Relaxed structures from a DFT study of interstitial H in amorphous InGaZnO4 (cooled at 270 K/ps)

They can include metastable forms and reference structures, such as a clean host or a free molecule. Learned potentials proposed many of the starting structures, and made any amorphous part.

A periodic cell (Ga24HIn24O96Zn24, charge +1), relaxed in HSE06:
169
Lattice="13.0094 0 0 0 13.0094 0 0 0 13.0094" pbc="T T T"
Zn 0.577 6.557 0.002
In 0.703 11.983 0.015
Ga 3.795 0.766 0.074
O 7.343 2.569 0.111
O 8.852 7.929 0.21
Ga 8.245 11.437 0.348
O 3.298 2.515 0.507
O 11.855 3.581 0.6
O 3.275 5.993 0.584
Zn 3.846 8.168 0.577
O 12.765 10.014 0.727
In 5.316 5.603 0.858
O 11.758 12.569 0.991
O 7.375 5.356 1.076
O 8.459 0.054 1.197
Zn 10.619 7.38 1.199
O 5.569 7.594 1.409
In 7.309 8.805 1.454
O 4.269 12.866 1.578
In 10.919 10.687 1.695
O 1.417 12.241 1.877
Ga 10.882 4.195 1.955
O 0.865 6.961 1.964
O 8.714 10.421 2.002
In 7.343 3.458 2.137
O 10.048 5.81 2.129
Zn 0.38 8.859 2.129
O 3.644 9.271 2.137
O 5.035 4.073 2.272
In 3.001 11.17 2.438
O 1.139 1.982 2.535
In 3.099 2.907 2.487
O 9.491 3.029 2.477
Zn 2.599 6.088 2.464
O 11.227 8.684 2.52
In 12.821 0.287 2.724
Zn 7.925 0.333 3.014
O 6.685 1.83 3.123
Zn 8.612 6.117 3.294
Ga 4.825 8.384 3.328
In 5.16 0.469 3.375
O 12.116 4.431 3.435
O 6.568 8.953 3.402
O 2.042 4.433 3.473
O 1.282 9.916 3.51
Zn 0.147 6.207 3.611
O 4.141 6.649 3.636
O 11.43 11.597 3.561
Ga 0.389 3.14 3.71
Zn 7.567 10.565 3.717
O 7.375 4.835 3.94
Zn 5.42 5.08 3.927
O 6.626 12.17 3.853
O 11.866 1.755 3.995
Ga 10.069 2.166 4.01
O 3.656 1.827 4.233
O 3.753 12.005 4.17
O 9.313 0.552 4.315
O 8.998 7.755 4.333
Ga 10.801 8.262 4.283
O 0.647 12.821 4.715
Zn 2.439 0.359 4.849
O 11.711 6.712 4.775
Ga 2.14 8.93 4.817
O 1.48 7.234 4.918
Ga 10.171 12.056 4.854
O 3.998 9.102 4.963
In 12.947 10.905 5.056
Zn 10.87 5.04 5.207
O 8.895 10.772 5.171
O 1.016 2.639 5.43
O 9.803 3.339 5.382
Zn 3.149 6.224 5.414
O 11.808 9.276 5.399
O 4.584 4.582 5.574
In 3.054 3.249 5.72
Zn 8.059 4.174 5.722
Zn 12.529 1.008 5.81
Ga 8.292 7.355 6.009
In 4.152 11.074 5.982
O 1.569 10.099 6.167
Zn 12.773 7.698 6.318
O 11.336 12.374 6.253
O 9.176 5.795 6.353
O 6.525 7.008 6.388
O 2.049 4.937 6.624
O 6.105 10.354 6.574
O 3.063 12.779 6.612
Ga 7.922 10.415 6.655
O 11.666 4.556 6.953
O 6.856 3.527 7.066
O 4.021 6.815 7.142
In 0.459 3.7 7.2
In 5.174 8.514 7.186
Zn 10.4 2.893 7.308
In 5.657 5.228 7.316
O 8.419 8.755 7.272
O 12.245 1.958 7.53
O 11.316 7.628 7.595
O 2.697 2.339 7.742
O 3.679 9.977 7.716
H 8.215 12.615 7.663
O 9.269 1.338 7.758
O 1.135 7.828 7.879
Zn 10.467 12.868 7.884
Ga 1.708 9.579 7.993
O 8.482 11.719 7.956
In 10.536 5.839 8.13
Ga 2.579 0.518 8.155
In 2.39 6.271 8.317
O 12.956 10.329 8.456
In 7.704 2.379 8.568
O 9.375 4.039 8.743
O 4.278 4.67 8.934
Zn 11.807 8.805 8.915
O 1.284 4.476 9.077
O 6.883 5.842 9.134
In 7.752 7.916 9.082
O 1.024 0.243 9.225
Ga 2.937 3.475 9.172
O 6.747 0.595 9.279
O 5.726 8.346 9.317
Zn 12.295 1.49 9.412
O 3.718 12.889 9.408
Zn 3.887 10.883 9.47
O 9.34 6.778 9.64
Ga 12.971 11.717 9.594
O 11.331 12.726 9.631
O 2.26 9.875 9.822
O 11.842 5.794 9.949
Ga 8.358 4.923 10.005
In 7.657 11.751 9.951
O 3.184 6.824 10.201
Ga 5.255 0.223 10.275
In 5.178 6.187 10.343
O 7.241 3.361 10.376
O 8.037 9.675 10.363
O 5.606 11.325 10.405
Ga 0.071 4.606 10.516
O 12.221 2.991 10.589
O 11.091 8.623 10.747
O 2.682 2.706 10.773
Ga 2.59 8.435 10.922
Zn 1.65 1.085 11.056
Ga 10.722 6.667 11.104
In 6.02 9.319 11.307
O 12.738 11.182 11.333
O 9.203 5.392 11.657
O 6.548 7.082 11.735
Zn 9.472 9.271 11.651
O 8.194 12.62 11.719
O 5.154 1.294 11.766
Ga 6.132 2.941 11.777
O 5.044 4.486 11.947
O 4.08 8.95 11.894
In 11.028 12.538 11.882
O 12.906 0.878 11.984
O 1.053 4.963 12.003
Zn 12.583 9.158 11.976
O 10.19 1.443 12.104
O 1.224 8.154 12.056
O 2.532 12.804 12.19
Ga 11.799 2.382 12.312
In 2.904 4.178 12.319
Ga 8.02 6.337 12.667
O 11.648 6.915 12.694
O 9.971 10.854 12.67
Ga 8.499 1.192 12.769
O 6.875 10.221 13

A periodic cell (Ga24HIn24O96Zn24, charge -1), relaxed in r2SCAN:
169
Lattice="13.0094 0 0 0 13.0094 0 0 0 13.0094" pbc="T T T"
O 7.289 2.501 0.028
Zn 0.589 6.548 0.027
Ga 3.78 0.781 0.099
O 8.876 7.804 0.112
O 6.907 10.181 0.06
In 0.678 12.159 0.059
Ga 8.299 11.373 0.382
O 3.285 2.528 0.527
O 11.886 3.63 0.643
O 3.325 6.012 0.585
Zn 3.796 8.131 0.616
O 12.881 10.126 0.739
In 5.414 5.657 0.758
O 11.724 12.641 1.016
O 8.47 0.027 1.184
O 7.493 5.464 1.159
Zn 10.63 7.411 1.16
O 5.566 7.633 1.439
In 7.385 8.725 1.487
O 4.242 12.853 1.596
In 10.971 10.733 1.72
O 0.898 6.986 1.941
Ga 10.931 4.23 2.018
O 1.405 12.322 1.953
In 7.334 3.462 2.07
Zn 0.431 8.883 2.099
O 8.765 10.37 2.05
O 5.1 4.109 2.209
O 10.16 5.869 2.167
O 3.6 9.25 2.163
In 3.136 2.928 2.513
O 9.506 3.085 2.527
Zn 2.637 6.114 2.482
O 11.28 8.724 2.47
In 2.963 11.166 2.465
O 1.148 2.005 2.589
In 12.79 0.331 2.807
Zn 7.95 0.331 2.997
O 6.694 1.822 3.078
Zn 8.563 6.141 3.116
Ga 4.851 8.387 3.332
In 5.165 0.451 3.397
O 6.597 8.946 3.433
O 2.07 4.457 3.472
O 12.168 4.487 3.494
O 1.257 9.934 3.534
Zn 0.193 6.26 3.628
O 4.197 6.638 3.625
O 11.408 11.646 3.621
Ga 0.434 3.185 3.766
Zn 7.603 10.531 3.795
O 6.653 12.141 3.782
O 7.422 4.844 3.911
Zn 5.48 5.109 3.892
O 11.863 1.815 4.049
Ga 10.069 2.23 4.075
O 8.994 7.775 4.245
Ga 10.787 8.342 4.237
O 3.748 12 4.202
O 9.293 0.61 4.339
O 3.652 1.799 4.251
O 11.729 6.828 4.719
O 1.597 7.182 4.799
Ga 2.153 8.91 4.812
O 0.596 12.863 4.824
Zn 2.414 0.336 4.88
Ga 10.142 12.11 4.934
O 4.02 9.116 4.956
In 12.931 10.916 5.123
Zn 10.913 5.16 5.268
O 8.89 10.796 5.256
Zn 3.206 6.178 5.386
O 1.023 2.655 5.497
O 9.923 3.424 5.47
O 4.617 4.539 5.514
O 11.723 9.325 5.458
Zn 8.154 4.313 5.67
In 3.115 3.177 5.806
Zn 12.436 1.076 5.904
Ga 8.261 7.365 5.921
In 4.187 11.069 6.026
O 6.475 6.96 6.144
O 1.589 10.084 6.157
O 9.248 5.89 6.372
O 11.254 12.493 6.358
Zn 12.546 7.562 6.45
O 2.137 4.919 6.627
O 6.153 10.384 6.625
O 2.992 12.712 6.644
Ga 8.003 10.441 6.829
O 12.023 5.279 6.895
H 5.641 1.252 6.95
O 7.07 3.726 7.078
O 4.043 6.829 7.13
In 0.392 3.847 7.16
In 5.686 5.245 7.238
In 5.284 8.493 7.169
O 8.258 8.645 7.283
Zn 10.063 2.845 7.416
O 12.04 2.237 7.501
O 11.065 7.848 7.723
O 3.695 9.896 7.725
O 8.994 1.331 7.76
O 2.834 2.293 7.778
O 1.048 7.826 7.805
Zn 10.076 12.781 7.926
In 6.985 1.799 7.973
Ga 1.703 9.563 7.969
Ga 2.616 0.491 8.2
O 8.78 11.339 8.214
In 10.545 5.941 8.261
In 2.369 6.296 8.273
O 0 10.513 8.393
O 9.624 4.16 8.772
Zn 11.753 9.129 8.819
O 4.336 4.672 8.886
O 1.326 4.449 9.065
O 6.985 5.813 9.065
O 0.975 0.424 9.187
Ga 2.992 3.484 9.164
In 7.872 7.825 9.18
Zn 12.118 1.643 9.344
O 5.767 8.219 9.33
O 6.658 0.286 9.42
Zn 3.893 10.718 9.499
Ga 12.921 11.91 9.538
O 3.639 12.72 9.475
O 11.266 12.866 9.607
Ga 8.118 4.427 9.782
O 2.219 9.754 9.812
O 6.912 2.99 9.943
O 12.111 5.984 9.883
In 7.69 11.593 9.945
O 9.486 6.891 10.081
O 3.154 6.737 10.198
In 5.213 6.156 10.27
Ga 5.172 0.006 10.399
Ga 0.14 4.636 10.515
O 8.021 9.529 10.5
O 5.544 11.128 10.516
O 12.175 3.089 10.602
O 11.291 8.911 10.744
O 2.73 2.725 10.777
Ga 2.589 8.341 10.93
Zn 1.607 1.171 11.044
Ga 11.116 7.035 10.973
O 12.766 11.351 11.297
In 6.023 9.205 11.399
O 8.453 4.747 11.548
Ga 6.146 2.854 11.609
Zn 9.521 9.203 11.69
O 8.384 12.521 11.701
O 5.123 1.202 11.797
O 6.428 7.008 11.835
In 10.94 12.562 11.845
O 5.095 4.436 11.892
O 4.044 8.888 11.925
Zn 12.791 9.417 11.936
O 12.913 0.985 12.026
O 1.082 4.959 12.037
O 10.182 1.502 12.128
O 1.211 8.143 12.075
O 2.497 12.869 12.187
Ga 11.781 2.451 12.333
In 2.965 4.2 12.32
Ga 8.053 6.197 12.48
Ga 8.482 1.15 12.728
O 11.668 6.875 12.685
O 10.044 10.778 12.723

A periodic cell (Ga24HIn24O96Zn24, charge -1), relaxed in HSE06:
169
Lattice="13.0094 0 0 0 13.0094 0 0 0 13.0094" pbc="T T T"
O 7.3 2.507 0.015
Zn 0.587 6.556 0.014
O 6.906 10.186 0.04
Ga 3.776 0.795 0.114
O 8.855 7.807 0.118
In 0.679 12.152 0.076
Ga 8.29 11.39 0.366
O 3.27 2.536 0.544
O 11.856 3.618 0.635
O 3.327 6.006 0.583
Zn 3.833 8.153 0.605
O 12.86 10.126 0.739
In 5.392 5.639 0.784
O 11.741 12.635 1.034
O 7.458 5.435 1.141
O 8.469 0.035 1.174
Zn 10.611 7.396 1.156
O 5.58 7.622 1.418
In 7.372 8.747 1.462
O 4.232 12.874 1.613
In 10.96 10.736 1.714
O 0.893 6.986 1.936
Ga 10.921 4.221 2.018
O 8.762 10.38 2.025
O 1.4 12.286 1.966
In 7.337 3.46 2.067
Zn 0.415 8.881 2.096
O 3.637 9.281 2.15
O 5.082 4.098 2.219
O 10.14 5.855 2.163
In 3.12 2.926 2.526
O 9.503 3.082 2.538
Zn 2.639 6.12 2.479
O 11.258 8.726 2.464
In 2.986 11.178 2.473
O 1.148 1.987 2.605
In 12.8 0.318 2.817
Zn 7.947 0.344 2.987
O 6.683 1.828 3.058
Zn 8.574 6.137 3.156
Ga 4.857 8.393 3.325
In 5.165 0.463 3.402
O 2.052 4.457 3.45
O 6.602 8.949 3.401
O 12.159 4.467 3.49
O 1.27 9.915 3.528
Zn 0.203 6.238 3.621
O 4.215 6.644 3.612
O 11.409 11.635 3.62
Ga 0.428 3.171 3.77
Zn 7.599 10.541 3.782
O 6.645 12.15 3.758
O 7.419 4.834 3.908
Zn 5.474 5.088 3.897
O 11.867 1.801 4.051
Ga 10.075 2.223 4.077
Ga 10.794 8.33 4.231
O 3.757 12.005 4.21
O 9.306 0.601 4.316
O 3.65 1.806 4.258
O 9.003 7.767 4.271
O 11.745 6.824 4.715
O 1.622 7.172 4.778
Ga 2.164 8.9 4.809
O 0.595 12.843 4.832
Zn 2.418 0.327 4.899
O 4.022 9.125 4.94
Ga 10.143 12.103 4.933
In 12.95 10.89 5.074
Zn 10.919 5.156 5.277
O 8.874 10.808 5.258
Zn 3.218 6.173 5.385
O 11.725 9.329 5.437
O 1.034 2.663 5.499
O 9.919 3.412 5.47
O 4.606 4.54 5.525
Zn 8.154 4.306 5.677
In 3.119 3.173 5.821
Zn 12.424 1.059 5.909
Ga 8.273 7.366 5.949
In 4.2 11.061 6.019
O 1.576 10.064 6.149
O 6.49 6.968 6.189
O 9.255 5.885 6.368
Zn 12.552 7.574 6.444
O 11.222 12.508 6.362
O 2.144 4.907 6.64
O 6.152 10.366 6.618
O 3.014 12.703 6.657
Ga 8 10.438 6.831
O 12.017 5.251 6.903
H 5.66 1.259 6.966
O 7.047 3.731 7.074
O 4.05 6.829 7.129
In 0.398 3.846 7.158
In 5.682 5.249 7.247
In 5.282 8.491 7.185
O 8.278 8.651 7.3
Zn 10.073 2.853 7.426
O 12.056 2.239 7.506
O 11.091 7.838 7.722
O 3.696 9.899 7.706
O 8.992 1.352 7.792
O 2.852 2.289 7.785
O 1.073 7.813 7.789
Zn 10.058 12.787 7.937
In 6.992 1.816 7.993
Ga 1.701 9.554 7.962
Ga 2.63 0.49 8.205
O 8.745 11.356 8.217
In 10.555 5.944 8.259
In 2.383 6.292 8.267
O 0.007 10.5 8.414
O 9.613 4.182 8.765
Zn 11.737 9.13 8.83
O 4.332 4.677 8.892
O 1.325 4.449 9.06
O 6.975 5.818 9.078
O 0.986 0.413 9.191
Ga 2.987 3.489 9.166
In 7.861 7.826 9.185
Zn 12.133 1.63 9.343
O 5.772 8.228 9.319
O 6.644 0.301 9.43
Zn 3.892 10.729 9.482
Ga 12.931 11.903 9.545
O 3.637 12.728 9.492
O 11.279 12.853 9.616
Ga 8.124 4.446 9.797
O 2.235 9.743 9.792
O 12.096 5.967 9.897
In 7.672 11.606 9.946
O 6.918 3.01 9.962
O 9.495 6.915 10.039
O 3.167 6.75 10.178
In 5.21 6.159 10.272
Ga 5.169 0.01 10.412
Ga 0.142 4.631 10.514
O 8.012 9.539 10.491
O 5.544 11.133 10.505
O 12.192 3.077 10.606
O 2.719 2.737 10.779
O 11.281 8.907 10.751
Ga 2.595 8.343 10.921
Ga 11.101 7.029 10.972
Zn 1.607 1.166 11.054
O 12.787 11.355 11.306
In 6.023 9.213 11.383
O 8.502 4.794 11.541
Ga 6.138 2.858 11.616
Zn 9.512 9.223 11.684
O 8.325 12.524 11.703
O 5.111 1.209 11.806
O 6.429 7.023 11.805
O 5.086 4.437 11.904
O 4.052 8.893 11.906
Zn 12.788 9.414 11.937
In 10.979 12.566 11.856
O 12.902 0.974 12.033
O 1.093 4.963 12.027
O 10.181 1.475 12.12
O 1.216 8.148 12.058
O 2.486 12.88 12.22
Ga 11.77 2.444 12.326
In 2.961 4.195 12.33
Ga 8.021 6.202 12.491
Ga 8.475 1.144 12.714
O 11.662 6.891 12.679
O 10.041 10.812 12.708

A periodic cell (Ga24HIn24O96Zn24, charge -1), relaxed in r2SCAN:
169
Lattice="13.0094 0 0 0 13.0094 0 0 0 13.0094" pbc="T T T"
Zn 0.529 6.551 0.016
O 7.281 2.53 0.136
O 6.836 10.215 0.107
O 8.87 7.936 0.283
O 3.242 2.616 0.351
Ga 8.226 11.411 0.377
O 11.809 3.595 0.609
O 3.276 6.043 0.61
Zn 3.807 8.123 0.636
O 12.791 10.04 0.746
In 5.355 5.639 0.803
O 11.707 12.582 0.999
O 7.415 5.355 1.124
O 8.453 0.048 1.212
Zn 10.626 7.41 1.244
O 5.566 7.591 1.516
O 4.222 12.935 1.485
In 7.333 8.8 1.551
In 10.915 10.686 1.72
O 1.409 12.302 1.862
Ga 10.861 4.206 1.977
O 0.866 6.958 1.974
Zn 0.387 8.864 2.138
O 8.723 10.431 2.084
In 7.306 3.446 2.152
O 5.042 4.087 2.226
O 10.056 5.83 2.164
O 3.613 9.247 2.17
In 3.035 2.898 2.358
In 2.943 11.151 2.424
O 1.064 2.002 2.488
O 9.467 3.033 2.492
Zn 2.595 6.08 2.498
O 11.268 8.689 2.557
In 12.773 0.283 2.738
Zn 7.908 0.287 3.023
O 6.695 1.813 3.168
In 5.123 0.476 3.305
Zn 8.59 6.116 3.291
O 12.106 4.444 3.449
Ga 4.823 8.368 3.361
O 2.057 4.408 3.473
O 6.566 8.938 3.501
O 1.265 9.953 3.519
Zn 0.146 6.226 3.627
O 11.409 11.609 3.594
Ga 0.353 3.124 3.734
O 4.101 6.642 3.69
Zn 7.552 10.545 3.837
O 6.569 12.134 3.791
Zn 5.393 5.085 3.905
O 11.829 1.748 4.021
Ga 10.036 2.15 4.013
O 7.359 4.84 3.955
O 3.614 1.837 4.121
O 3.735 12.01 4.122
O 9.003 7.771 4.303
Ga 10.811 8.264 4.319
O 9.259 0.551 4.367
O 0.617 12.832 4.731
Zn 2.414 0.388 4.794
O 11.729 6.721 4.804
Ga 2.136 8.966 4.829
O 1.458 7.269 4.917
Ga 10.146 12.053 4.891
O 3.995 9.12 4.974
In 12.917 10.924 5.134
Zn 10.916 5.039 5.215
O 8.881 10.777 5.247
O 0.996 2.61 5.417
O 9.805 3.333 5.393
O 11.801 9.275 5.446
Zn 3.129 6.276 5.477
In 3.012 3.301 5.603
O 4.637 4.544 5.568
Zn 8.075 4.215 5.719
Zn 12.512 0.995 5.877
Ga 8.28 7.364 5.98
In 4.206 11.11 5.972
O 1.535 10.073 6.205
O 9.207 5.813 6.33
O 6.501 7.003 6.281
O 11.288 12.374 6.312
Zn 12.856 7.687 6.359
O 3.059 12.791 6.524
O 2.037 4.956 6.562
O 6.144 10.354 6.575
Ga 7.974 10.468 6.816
O 11.761 4.555 6.944
O 6.942 3.52 7.086
Zn 10.539 2.956 7.215
O 4.012 6.828 7.169
In 5.174 8.526 7.196
In 0.588 3.603 7.345
In 5.719 5.257 7.27
O 8.408 8.709 7.263
O 12.319 1.937 7.56
O 11.369 7.659 7.602
O 2.662 2.348 7.67
O 3.688 10.008 7.705
O 1.221 7.769 7.923
Zn 10.176 12.604 7.912
Ga 1.766 9.536 8.04
Ga 2.551 0.48 8.092
In 10.601 5.86 8.125
O 9.687 1.478 8.201
O 8.613 11.507 8.171
In 2.423 6.098 8.401
O 13.001 10.313 8.495
In 7.883 2.438 8.604
O 9.442 4.11 8.759
O 4.304 4.749 8.838
Ga 3.891 2.982 8.975
Zn 11.854 8.808 8.951
O 1.224 4.497 9.125
O 6.958 5.85 9.116
In 7.786 7.952 9.107
O 1.064 0.176 9.177
O 6.851 0.694 9.222
Zn 11.474 1.635 9.328
O 5.698 8.227 9.327
O 3.822 12.845 9.253
Zn 3.95 10.903 9.514
Ga 12.922 11.774 9.555
Ga 5.126 1.044 9.686
O 9.385 6.805 9.667
O 11.248 12.678 9.657
O 2.351 9.797 9.856
In 7.5 11.79 9.91
Ga 8.422 4.988 10.03
O 11.838 5.844 9.97
In 5.232 6.231 10.305
O 7.339 3.415 10.431
O 3.162 6.652 10.373
O 5.632 11.083 10.371
Ga 0.017 4.583 10.479
O 8.029 9.57 10.473
O 12.087 2.988 10.571
O 2.728 2.724 10.663
O 11.141 8.651 10.781
Zn 1.403 1.123 10.895
Ga 2.616 8.355 10.957
H 3.46 2.247 11.114
Ga 10.738 6.706 11.133
O 12.741 11.208 11.322
In 6.032 9.299 11.371
O 5.041 1.447 11.612
O 9.257 5.409 11.704
Zn 9.496 9.266 11.662
O 8.207 12.566 11.724
Ga 6.146 2.987 11.763
O 5.042 4.532 11.897
O 6.534 7.015 11.852
In 10.951 12.518 11.856
O 12.83 0.909 12.019
O 0.937 4.915 12.043
O 4.095 8.843 11.953
Zn 12.638 9.228 11.972
O 10.12 1.46 12.071
O 1.216 8.131 12.082
O 2.44 12.948 12.079
In 2.887 4.405 12.186
Ga 11.726 2.402 12.315
Ga 8.437 1.154 12.748
Ga 8.071 6.34 12.718
O 11.63 6.911 12.745
O 9.966 10.817 12.722
Ga 3.766 0.813 12.971
In 0.679 12.073 13

A periodic cell (Ga24HIn24O96Zn24, charge -1), relaxed in HSE06:
169
Lattice="13.0094 0 0 0 13.0094 0 0 0 13.0094" pbc="T T T"
Zn 0.529 6.561 0
In 0.679 12.072 0.009
O 7.289 2.527 0.123
O 6.84 10.219 0.088
O 8.848 7.931 0.294
O 3.233 2.61 0.389
Ga 8.222 11.423 0.365
O 11.791 3.577 0.615
O 3.281 6.038 0.604
Zn 3.849 8.143 0.62
O 12.77 10.04 0.745
In 5.338 5.623 0.824
O 11.724 12.579 1.018
O 7.385 5.32 1.076
O 8.448 0.052 1.2
Zn 10.608 7.394 1.241
O 5.581 7.58 1.493
In 7.322 8.82 1.53
O 4.216 12.939 1.503
In 10.908 10.692 1.718
O 1.405 12.266 1.877
Ga 10.858 4.198 1.985
O 0.862 6.96 1.968
In 7.315 3.447 2.141
Zn 0.37 8.862 2.135
O 8.722 10.438 2.064
O 5.028 4.084 2.236
O 10.045 5.816 2.17
O 3.643 9.271 2.153
In 3.03 2.9 2.389
In 2.957 11.154 2.439
O 1.075 1.983 2.514
O 9.467 3.032 2.506
Zn 2.598 6.091 2.489
O 11.248 8.691 2.549
In 12.784 0.273 2.751
Zn 7.904 0.307 3.013
O 6.678 1.822 3.139
In 5.122 0.481 3.31
Zn 8.605 6.118 3.327
Ga 4.824 8.375 3.353
O 2.036 4.416 3.451
O 12.103 4.424 3.456
O 6.564 8.946 3.468
O 1.272 9.936 3.518
Zn 0.16 6.203 3.623
O 11.406 11.599 3.596
Ga 0.356 3.112 3.744
O 4.116 6.647 3.677
Zn 7.545 10.555 3.826
O 6.567 12.15 3.776
O 7.363 4.831 3.943
Zn 5.393 5.069 3.913
O 11.837 1.736 4.024
Ga 10.048 2.146 4.018
O 3.617 1.839 4.138
O 3.742 12.011 4.132
O 9.271 0.546 4.344
O 9.01 7.768 4.33
Ga 10.816 8.259 4.311
O 0.615 12.816 4.743
Zn 2.417 0.376 4.815
O 11.74 6.722 4.789
Ga 2.137 8.956 4.832
O 1.475 7.258 4.904
Ga 10.142 12.049 4.892
O 3.99 9.129 4.955
In 12.925 10.904 5.101
Zn 10.928 5.042 5.229
O 8.861 10.792 5.252
O 1.011 2.613 5.424
O 9.811 3.323 5.398
O 11.796 9.278 5.435
Zn 3.135 6.263 5.47
In 3.026 3.281 5.639
O 4.634 4.534 5.577
Zn 8.082 4.208 5.716
Zn 12.498 0.977 5.886
Ga 8.291 7.362 6.005
In 4.21 11.097 5.97
O 1.518 10.057 6.199
O 9.216 5.809 6.326
O 6.514 6.997 6.306
O 11.26 12.385 6.317
Zn 12.85 7.69 6.355
O 3.071 12.774 6.539
O 2.047 4.939 6.566
O 6.136 10.341 6.568
Ga 7.964 10.468 6.82
O 11.762 4.564 6.955
O 6.946 3.531 7.096
Zn 10.531 2.965 7.224
O 4.018 6.826 7.158
In 5.177 8.518 7.207
In 0.58 3.614 7.335
In 5.717 5.258 7.275
O 8.4 8.714 7.277
O 12.316 1.953 7.558
O 11.37 7.649 7.607
O 2.686 2.34 7.674
O 3.686 9.994 7.685
O 1.232 7.762 7.903
Zn 10.158 12.616 7.925
Ga 1.76 9.527 8.032
Ga 2.57 0.479 8.1
In 10.605 5.86 8.135
O 9.679 1.492 8.224
O 8.588 11.516 8.173
In 2.428 6.1 8.387
O 13.001 10.308 8.512
In 7.876 2.447 8.611
O 9.434 4.121 8.756
O 4.308 4.755 8.837
Zn 11.83 8.818 8.948
Ga 3.889 2.995 8.992
O 1.216 4.504 9.107
O 6.948 5.855 9.125
In 7.786 7.953 9.116
O 1.081 0.17 9.182
O 6.847 0.708 9.227
Zn 11.479 1.635 9.33
O 5.711 8.231 9.31
O 3.834 12.853 9.262
Zn 3.955 10.904 9.491
Ga 12.932 11.774 9.56
Ga 5.128 1.055 9.702
O 9.384 6.809 9.652
O 11.261 12.676 9.664
O 2.356 9.802 9.835
In 7.489 11.804 9.908
Ga 8.413 4.998 10.022
O 11.825 5.824 9.98
In 5.226 6.246 10.301
O 3.178 6.694 10.323
O 5.641 11.069 10.345
O 7.334 3.42 10.429
Ga 0.027 4.58 10.476
O 8.027 9.57 10.468
O 12.102 2.983 10.581
O 2.732 2.724 10.687
O 11.132 8.648 10.786
Zn 1.413 1.106 10.91
Ga 2.62 8.369 10.941
H 3.473 2.251 11.121
Ga 10.732 6.702 11.133
O 12.759 11.221 11.332
In 6.037 9.305 11.356
O 5.029 1.463 11.628
O 9.235 5.438 11.691
Zn 9.494 9.287 11.657
O 8.164 12.572 11.721
Ga 6.146 3.001 11.766
O 6.534 7.04 11.815
O 5.03 4.534 11.907
O 4.102 8.854 11.931
In 10.985 12.522 11.866
O 12.83 0.905 12.031
O 0.961 4.922 12.026
Zn 12.64 9.233 11.969
O 10.126 1.437 12.072
O 1.217 8.137 12.056
O 2.436 12.949 12.114
In 2.886 4.373 12.231
Ga 11.722 2.396 12.316
Ga 8.434 1.147 12.736
Ga 8.041 6.351 12.708
O 11.623 6.91 12.742
O 9.966 10.847 12.711
Ga 3.765 0.817 12.991
